Relaxed structures: P63/mmc AgCoO2(10-14) on Pnnm FeAs2(010)

1 cell of AgCoO2(10-14) on 3 of FeAs2(010), with [1-210] along [001]; the film is strained by +0.4% and −0.1% in the plane and −0.1% along its normal. The learned potential PET-MAD placed the film on the substrate, for up to three pairs of terminations. DFT then relaxed up to 6 Å on each side of the interface, with the rest of the substrate held and the rest of the film rigid, and the same atoms of each slab alone.

The interface (24 Ag, 48 As, 24 Co, 24 Fe and 48 O atoms), relaxed in r2SCAN+rVV10:
168
Lattice="2.8636 0 0 0 15.7233 0 0 0 60.48" pbc="T T F"
As 0.003 4.291 6.868
As 0.003 9.532 6.868
As 0.003 14.773 6.868
Fe 1.431 2.688 7.826
Fe 1.431 7.929 7.826
Fe 1.431 13.17 7.826
As 0.005 0.962 8.511
As 0.005 6.203 8.511
As 0.005 11.444 8.511
As 1.433 3.563 9.898
As 1.433 8.804 9.898
As 1.433 14.045 9.898
Fe 0.003 0.005 10.687
Fe 0.003 5.246 10.687
Fe 0.003 10.487 10.687
As 1.434 1.667 11.504
As 1.434 6.908 11.504
As 1.434 12.149 11.504
As 0 4.306 12.824
As 0 9.547 12.824
As 0 14.788 12.824
Fe 1.432 2.621 13.642
Fe 1.432 7.862 13.642
Fe 1.432 13.103 13.642
As 0 0.935 14.46
As 0 6.177 14.46
As 0 11.418 14.46
As 1.432 3.556 15.8
As 1.432 8.797 15.8
As 1.432 14.038 15.8
Fe 0 0 16.618
Fe 0 5.241 16.618
Fe 0 10.482 16.618
As 1.432 1.685 17.436
As 1.432 6.926 17.436
As 1.432 12.167 17.436
As 0 4.306 18.776
As 0 9.547 18.776
As 0 14.788 18.776
Fe 1.432 2.621 19.594
Fe 1.432 7.862 19.594
Fe 1.432 13.103 19.594
As 0 0.935 20.412
As 0 6.177 20.412
As 0 11.418 20.412
As 1.432 3.556 21.752
As 1.432 8.797 21.752
As 1.432 14.038 21.752
Fe 0 0 22.57
Fe 0 5.241 22.57
Fe 0 10.482 22.57
As 1.432 1.685 23.388
As 1.432 6.926 23.388
As 1.432 12.167 23.388
As 2.863 4.292 24.718
As 2.863 9.566 24.734
As 2.863 14.744 24.728
Fe 1.431 2.599 25.546
Fe 1.431 7.886 25.529
Fe 1.431 13.072 25.578
As 2.862 0.907 26.324
As 2.863 6.203 26.321
As 2.863 11.393 26.406
As 1.43 3.575 27.701
As 1.43 8.806 27.695
As 1.43 13.991 27.744
Fe 2.862 5.319 28.371
Fe 2.862 15.72 28.414
Fe 2.862 10.441 28.604
As 1.43 1.624 29.252
As 1.43 6.914 29.339
As 1.43 12.151 29.471
O 2.861 9.464 30.262
Ag 1.429 4.529 30.503
Co 1.429 9.692 31.429
O 2.861 0.49 31.549
Co 1.429 1.742 31.548
O 2.861 3.029 31.664
Ag 1.43 13.369 31.701
O 1.429 8.011 32.141
O 2.861 10.012 32.645
Ag 2.861 4.765 32.888
Co 2.86 8.22 33.341
Co 2.86 0.216 33.402
O 1.429 1.459 33.428
O 1.429 14.681 33.415
Ag 2.86 11.692 33.883
O 2.86 6.459 34.057
O 1.429 8.431 34.602
Ag 1.429 3.152 34.687
Co 1.428 6.648 35.292
O 2.86 13.194 35.331
Co 1.428 14.438 35.302
O 2.86 15.683 35.285
Ag 1.429 10.079 35.886
O 1.428 4.85 35.964
O 2.86 6.835 36.53
Ag 2.862 1.646 36.568
Co 2.86 5.063 37.208
O 1.427 11.671 37.245
Co 2.859 12.922 37.21
O 1.428 14.175 37.175
Ag 2.862 8.482 37.84
O 2.86 3.29 37.887
Ag 1.431 0.095 38.489
O 1.428 5.284 38.451
Co 1.428 3.512 39.129
Co 1.428 11.372 39.131
O 2.86 12.624 39.096
O 2.859 10.12 39.166
O 1.428 1.739 39.808
Ag 1.43 6.931 39.761
O 2.86 3.733 40.372
Ag 2.862 14.268 40.409
Co 2.86 1.961 41.05
O 1.428 11.073 41.017
O 1.427 8.569 41.087
Co 2.859 9.821 41.052
O 2.86 0.188 41.729
Ag 2.862 5.38 41.682
O 1.428 2.182 42.293
Ag 1.431 12.717 42.33
O 2.86 9.523 42.938
Co 1.428 0.41 42.971
O 2.859 7.018 43.008
Co 1.428 8.27 42.973
Ag 1.43 3.829 43.603
O 1.428 14.36 43.65
O 2.86 0.631 44.214
Ag 2.862 11.166 44.251
O 1.427 5.467 44.929
Co 2.859 6.719 44.894
O 1.428 7.971 44.859
Co 2.86 14.582 44.892
Ag 2.862 2.278 45.524
O 2.86 12.809 45.571
O 1.428 14.803 46.135
Ag 1.431 9.615 46.172
O 2.859 3.916 46.85
Co 1.428 5.168 46.815
O 2.86 6.421 46.779
Co 1.428 13.031 46.813
Ag 1.43 0.727 47.445
O 1.428 11.258 47.492
O 2.86 13.256 48.045
Ag 2.862 8.049 48.096
O 1.427 2.382 48.738
Co 2.857 3.621 48.724
O 1.428 4.871 48.69
Co 2.858 11.492 48.731
O 2.86 9.718 49.382
Ag 2.859 14.854 49.381
Ag 1.43 6.463 50.027
O 1.427 11.718 49.978
O 2.858 0.833 50.633
Co 1.424 2.08 50.632
O 2.858 3.307 50.593
Co 1.427 9.911 50.613
O 1.429 8.142 51.25
Ag 1.428 13.33 51.39
O 2.859 10.068 51.841
Ag 0 5.036 52.015
Co 2.855 0.495 52.43
O 1.424 1.73 52.46
Co 2.86 8.37 52.538
O 1.423 15.052 52.569
Ag 2.861 11.763 53.264
O 1.428 8.432 53.619

The strained slab of P63/mmc AgCoO2(10-14) alone (24 Ag, 24 Co and 48 O atoms), relaxed in r2SCAN+rVV10:
96
Lattice="2.8636 0 0 0 15.7233 0 0 0 38.4" pbc="T T F"
O 2.86 9.572 7.598
Ag 1.427 6.252 7.963
O 2.859 0.53 8.741
O 2.859 2.96 8.667
Co 1.428 9.658 8.68
Co 1.427 1.78 8.797
Ag 1.429 12.991 9.185
O 1.428 7.951 9.373
Ag 2.859 4.681 9.829
O 2.86 9.894 9.97
Co 2.859 0.201 10.577
O 1.427 1.453 10.588
Co 2.86 8.116 10.597
O 1.427 14.685 10.617
O 2.86 6.305 11.226
Ag 2.86 11.556 11.192
Ag 1.428 3.164 11.821
O 1.428 8.309 11.832
Co 1.428 6.533 12.476
O 2.859 13.15 12.522
Co 1.428 14.395 12.486
O 2.859 15.641 12.472
Ag 1.428 9.972 13.116
O 1.428 4.769 13.166
O 2.86 6.767 13.72
Ag 2.862 1.578 13.758
Co 2.859 4.995 14.399
O 1.427 11.603 14.436
Co 2.859 12.855 14.401
O 1.428 14.108 14.365
Ag 2.862 8.414 15.031
O 2.859 3.222 15.078
O 1.428 5.216 15.641
Ag 1.43 0.027 15.679
Co 1.427 3.444 16.32
Co 1.427 11.304 16.322
O 2.86 12.557 16.286
O 2.859 10.052 16.357
O 1.427 1.671 16.999
Ag 1.43 6.863 16.952
O 2.86 3.665 17.562
Ag 2.862 14.2 17.6
Co 2.859 1.893 18.24
Co 2.859 9.753 18.243
O 1.428 11.006 18.207
O 1.427 8.501 18.278
O 2.859 0.12 18.919
Ag 2.862 5.312 18.873
O 1.428 2.114 19.483
Ag 1.43 12.649 19.521
O 2.86 9.455 20.128
Co 1.427 0.342 20.161
O 2.859 6.95 20.198
Co 1.427 8.202 20.164
Ag 1.43 3.761 20.794
O 1.427 14.293 20.84
O 2.86 0.563 21.404
Ag 2.862 11.098 21.442
O 1.428 7.904 22.049
O 1.427 5.399 22.119
Co 2.859 6.651 22.084
Co 2.859 14.514 22.082
Ag 2.862 2.21 22.715
O 2.859 12.742 22.761
O 1.428 14.736 23.325
Ag 1.43 9.547 23.363
O 2.859 3.848 24.04
Co 1.427 5.1 24.005
O 2.86 6.353 23.97
Co 1.427 12.963 24.003
Ag 1.43 0.659 24.636
O 1.427 11.191 24.682
O 2.86 13.189 25.235
Ag 2.861 7.981 25.286
O 1.426 2.314 25.929
Co 2.857 3.553 25.915
O 1.428 4.803 25.88
Co 2.858 11.424 25.922
O 2.859 9.65 26.572
Ag 2.859 14.787 26.571
Ag 1.43 6.395 27.217
O 1.427 11.651 27.168
O 2.857 0.766 27.824
Co 1.424 2.013 27.822
O 2.858 3.24 27.784
Co 1.426 9.843 27.803
O 1.428 8.074 28.441
Ag 1.427 13.263 28.581
O 2.859 10 29.031
Ag 2.863 4.968 29.205
Co 2.854 0.427 29.62
O 1.423 1.662 29.651
Co 2.86 8.302 29.729
O 1.422 14.984 29.76
Ag 2.86 11.695 30.454
O 1.427 8.365 30.81

The interface (24 Ag, 48 As, 24 Co, 24 Fe and 48 O atoms), relaxed in r2SCAN+rVV10:
168
Lattice="2.8636 0 0 0 15.7233 0 0 0 60.48" pbc="T T F"
As 0.003 4.291 6.994
As 0.003 9.532 6.994
As 0.003 14.773 6.994
Fe 1.431 2.688 7.952
Fe 1.431 7.929 7.952
Fe 1.431 13.17 7.952
As 0.005 0.962 8.637
As 0.005 6.203 8.637
As 0.005 11.444 8.637
As 1.433 3.563 10.024
As 1.433 8.804 10.024
As 1.433 14.045 10.024
Fe 0.003 0.005 10.813
Fe 0.003 5.246 10.813
Fe 0.003 10.487 10.813
As 1.434 1.667 11.629
As 1.434 6.908 11.629
As 1.434 12.149 11.629
As 0 4.306 12.95
As 0 9.547 12.95
As 0 14.788 12.95
Fe 1.432 2.621 13.768
Fe 1.432 7.862 13.768
Fe 1.432 13.103 13.768
As 0 0.935 14.586
As 0 6.177 14.586
As 0 11.418 14.586
As 1.432 3.556 15.926
As 1.432 8.797 15.926
As 1.432 14.038 15.926
Fe 0 0 16.744
Fe 0 5.241 16.744
Fe 0 10.482 16.744
As 1.432 1.685 17.562
As 1.432 6.926 17.562
As 1.432 12.167 17.562
As 0 4.306 18.902
As 0 9.547 18.902
As 0 14.788 18.902
Fe 1.432 2.621 19.72
Fe 1.432 7.862 19.72
Fe 1.432 13.103 19.72
As 0 0.935 20.538
As 0 6.177 20.538
As 0 11.418 20.538
As 1.432 3.556 21.878
As 1.432 8.797 21.878
As 1.432 14.038 21.878
Fe 0 0 22.696
Fe 0 5.241 22.696
Fe 0 10.482 22.696
As 1.432 1.685 23.514
As 1.432 6.926 23.514
As 1.432 12.167 23.514
As 0 9.495 24.84
As 0 14.767 24.843
As 0 4.325 24.855
Fe 1.432 2.64 25.658
Fe 1.432 7.825 25.683
Fe 1.432 13.082 25.677
As 0 0.968 26.441
As 0 11.345 26.448
As 0 6.161 26.523
As 1.432 3.557 27.797
As 1.432 14.124 27.787
As 1.432 8.67 27.89
Fe 0 0.115 28.548
Fe 0 10.417 28.544
Fe 0 5.18 28.714
As 1.432 12.043 29.223
As 1.432 1.701 29.568
As 1.432 6.917 29.638
O 0 4.248 30.286
Ag 0.001 14.379 30.548
O 0.001 10.199 31.051
Co 1.432 3.767 31.347
Co 1.432 11.416 31.42
O 0.001 12.605 31.687
Ag 1.433 0.364 32.051
O 1.432 5.404 32.177
Ag 0.001 8.432 32.367
O 0 3.335 32.566
Co 0 5.122 33.343
O 1.432 11.63 33.437
O 1.432 14.18 33.437
Co 0.001 12.907 33.47
Ag 0.001 1.742 33.976
O 0 6.901 33.999
O 1.432 4.865 34.587
Ag 1.433 9.937 34.584
Co 1.432 6.649 35.248
O 0.001 0.069 35.288
O 0.001 13.287 35.316
Co 1.432 14.528 35.281
Ag 1.433 3.236 35.912
O 1.432 8.396 35.95
O 0.001 6.417 36.502
Ag 0.003 11.606 36.54
O 1.432 14.8 37.147
Co 0 0.329 37.183
O 1.431 1.581 37.218
Co 0 8.189 37.181
Ag 0.003 4.77 37.813
O 0 9.962 37.859
O 1.432 7.968 38.423
Ag 1.434 13.157 38.461
O 0.001 0.627 39.068
Co 1.432 1.88 39.104
O 2.863 3.132 39.139
Co 1.432 9.74 39.101
Ag 1.434 6.321 39.734
O 1.432 11.513 39.78
O 0.001 9.519 40.344
Ag 0.003 14.707 40.382
O 1.432 2.178 40.989
Co 0 3.431 41.025
Co 0 11.291 41.022
O 1.431 4.683 41.06
Ag 0.003 7.872 41.655
O 0 13.064 41.701
Ag 1.434 0.535 42.303
O 1.432 11.07 42.265
O 0.001 3.729 42.91
Co 1.432 4.982 42.945
Co 1.432 12.842 42.943
O 2.863 6.234 42.98
Ag 1.434 9.423 43.576
O 1.432 14.615 43.622
Ag 0.003 2.086 44.224
O 0.001 12.621 44.186
O 1.432 5.28 44.831
Co 0 6.533 44.866
O 1.431 7.785 44.901
Co 0 14.393 44.864
O 0 0.442 45.543
Ag 0.003 10.974 45.497
Ag 1.434 3.637 46.145
O 1.432 14.172 46.107
Co 1.432 0.22 46.785
O 0.001 6.831 46.752
Co 1.432 8.084 46.787
O 2.863 9.336 46.822
Ag 1.434 12.525 47.418
O 1.432 1.993 47.464
O 0.001 0.001 48.014
Ag 0.002 5.19 48.051
Co 2.862 1.773 48.702
O 1.432 8.379 48.666
Co 2.861 9.63 48.706
O 1.431 10.869 48.731
O 0 3.542 49.344
Ag 2.863 14.119 49.349
O 1.431 1.559 49.946
Ag 1.436 6.764 49.967
Co 1.431 3.351 50.593
O 2.861 9.925 50.57
Co 1.428 11.16 50.606
O 2.861 12.412 50.6
O 1.435 5.118 51.241
Ag 1.43 15.697 51.3
O 0 3.179 51.794
Ag 0.007 8.009 52.061
Co 2.858 12.843 52.376
Co 0.002 4.833 52.523
O 1.427 11.578 52.465
O 1.426 14.002 52.481
O 1.432 4.831 53.578
Ag 1.44 9.7 53.639

The strained slab of P63/mmc AgCoO2(10-14) alone (24 Ag, 24 Co and 48 O atoms), relaxed in r2SCAN+rVV10:
96
Lattice="2.8636 0 0 0 15.7233 0 0 0 38.4" pbc="T T F"
O 0.002 3.46 7.595
Ag 0.004 14.427 7.699
Co 1.433 3.466 8.65
O 0.002 10.061 8.72
O 0.002 12.491 8.674
Co 1.433 11.228 8.791
Ag 1.435 0.569 9.054
O 1.433 5.153 9.37
Ag 0.002 8.329 9.847
O 0.002 3.179 9.944
Co 0.002 12.909 10.547
Co 0.002 4.965 10.569
O 1.434 11.652 10.564
O 1.434 14.157 10.574
Ag 0.002 1.563 11.235
O 0.002 6.751 11.222
O 1.434 4.767 11.818
Ag 1.434 9.921 11.794
O 0.002 13.174 12.422
Co 1.434 14.419 12.45
Co 1.434 6.542 12.466
O 0.002 15.664 12.509
Ag 1.434 3.133 13.123
O 1.434 8.316 13.149
O 0.002 6.321 13.704
Ag 0.004 11.509 13.741
O 1.434 14.704 14.349
Co 0.002 0.233 14.384
O 1.433 1.485 14.419
Co 0.002 8.093 14.382
Ag 0.004 4.674 15.014
O 0.002 9.866 15.061
O 1.434 7.872 15.625
Ag 1.436 13.06 15.662
O 0.002 0.531 16.27
Co 1.433 1.784 16.305
O 0.001 3.036 16.34
Co 1.433 9.644 16.303
Ag 1.436 6.225 16.935
O 1.433 11.417 16.982
O 0.002 9.423 17.546
Ag 0.004 14.611 17.583
O 1.434 2.082 18.191
Co 0.002 3.335 18.226
Co 0.002 11.195 18.224
O 1.433 4.587 18.261
Ag 0.004 7.776 18.856
O 0.002 12.968 18.903
Ag 1.436 0.439 19.504
O 1.434 10.974 19.466
O 0.002 3.633 20.111
Co 1.433 4.886 20.147
Co 1.433 12.746 20.145
O 0.001 6.138 20.182
Ag 1.436 9.327 20.777
O 1.433 14.519 20.824
Ag 0.004 1.99 21.425
O 0.002 12.525 21.387
O 1.434 5.184 22.032
Co 0.002 6.437 22.068
O 1.433 7.689 22.103
Co 0.002 14.297 22.066
O 0.002 0.346 22.744
Ag 0.004 10.878 22.698
Ag 1.436 3.541 23.346
O 1.434 14.076 23.308
Co 1.433 0.124 23.986
O 0.002 6.735 23.953
Co 1.433 7.988 23.989
O 0.001 9.24 24.024
Ag 1.436 12.429 24.619
O 1.433 1.897 24.666
O 0.002 15.628 25.216
Ag 0.004 5.094 25.253
Co 0 1.677 25.904
O 1.434 8.283 25.868
Co 2.863 9.534 25.907
O 1.432 10.773 25.932
O 0.002 3.446 26.545
Ag 0.001 14.023 26.551
O 1.433 1.463 27.147
Ag 1.437 6.668 27.169
Co 1.433 3.255 27.795
O 2.863 9.829 27.771
Co 1.429 11.064 27.807
O 2.862 12.315 27.802
O 1.436 5.022 28.443
Ag 1.432 15.601 28.501
O 0.002 3.083 28.995
Ag 0.009 7.913 29.262
Co 2.859 12.746 29.577
Co 0.004 4.737 29.724
O 1.429 11.482 29.666
O 1.427 13.906 29.683
O 1.434 4.735 30.78
Ag 1.442 9.604 30.84
